Relaxed structures: NiAl(110) on Al2O3(0001) (corundum structure)

The metal film is strained to fit the substrate, and the learned potential PET-MAD placed it. DFT then relaxed the substrate's upper half and the film's two nearest planes, with the rest of the film rigid.

The substrate's slab alone (24 Al and 36 O atoms), relaxed in r2SCAN+rVV10:
60
Lattice="4.7521 0 0 2.3761 12.3463 0 0 0 26.2887" pbc="T T F"
Al 4.75 2.741 5.5
Al 2.374 6.857 5.5
Al 4.75 10.972 5.5
O 1.569 0.101 5.658
O 3.876 1.307 5.658
O 1.678 2.702 5.659
O 3.945 4.216 5.658
O 1.5 5.422 5.658
O 4.054 6.817 5.659
O 6.321 8.332 5.658
O 3.876 9.537 5.658
O 6.43 10.933 5.659
Al 2.374 4.114 6.536
Al 4.75 8.229 6.536
Al 7.127 12.344 6.536
Al 2.375 1.37 6.803
Al 4.751 5.486 6.803
Al 2.375 9.601 6.803
O 0.735 1.281 7.804
O 3.118 2.836 7.804
O 0.897 4.111 7.804
O 3.111 5.396 7.804
O 5.494 6.952 7.804
O 3.273 8.226 7.804
O 5.487 9.512 7.804
O 3.118 11.067 7.804
O 5.649 12.342 7.804
Al 4.752 2.744 8.661
Al 2.376 6.859 8.661
Al 4.752 10.975 8.661
Al 0 -0.001 9.115
Al 2.376 4.115 9.115
Al 4.752 8.23 9.115
O 4.017 1.46 9.988
O 1.478 2.749 9.988
O 4.007 4.021 9.988
O 1.641 5.575 9.988
O 3.854 6.864 9.988
O 1.631 8.136 9.988
O 4.017 9.69 9.988
O 6.23 10.979 9.988
O 4.007 12.252 9.988
Al 2.375 1.371 10.989
Al 4.751 5.486 10.989
Al 2.375 9.602 10.989
Al 4.751 2.743 11.26
Al 2.375 6.858 11.26
Al 4.751 10.973 11.26
O 3.071 0.039 12.133
O 0.874 1.434 12.133
O 3.18 2.639 12.133
O 5.447 4.155 12.133
O 3.25 5.549 12.133
O 5.556 6.755 12.133
O 3.071 8.27 12.133
O 5.626 9.665 12.133
O 3.18 10.87 12.133
Al 4.751 -0.001 12.28
Al 2.375 4.114 12.28
Al 4.751 8.23 12.28

The strained film alone (20 Al and 20 Ni atoms), relaxed in r2SCAN+rVV10:
40
Lattice="4.7521 0 0 2.3761 12.3463 0 0 0 26.2887" pbc="T T F"
Al 1.779 0.415 14.502
Al 5.105 2.884 14.502
Al 3.68 5.353 14.502
Al 2.254 7.822 14.502
Al 5.58 10.292 14.502
Ni 4.155 0.415 14.688
Ni 2.729 2.884 14.688
Ni 1.304 5.353 14.688
Ni 4.63 7.822 14.688
Ni 3.204 10.292 14.688
Ni 1.065 1.649 16.611
Al 3.441 1.649 16.594
Al 2.016 4.119 16.594
Ni 4.392 4.118 16.611
Ni 2.966 6.588 16.611
Al 5.342 6.588 16.594
Al 3.917 9.057 16.594
Ni 6.293 9.057 16.611
Al 2.491 11.526 16.594
Ni 4.867 11.526 16.611
Al 1.778 0.415 18.607
Ni 4.154 0.415 18.607
Ni 2.729 2.884 18.607
Al 5.105 2.884 18.607
Ni 1.303 5.353 18.607
Al 3.679 5.353 18.607
Al 2.253 7.822 18.607
Ni 4.63 7.822 18.607
Ni 3.204 10.292 18.607
Al 5.58 10.292 18.607
Ni 1.065 1.649 20.627
Al 3.441 1.649 20.627
Al 2.016 4.119 20.627
Ni 4.392 4.119 20.627
Ni 2.966 6.588 20.627
Al 5.342 6.588 20.627
Al 3.917 9.057 20.627
Ni 6.293 9.057 20.627
Al 2.491 11.526 20.627
Ni 4.867 11.526 20.627
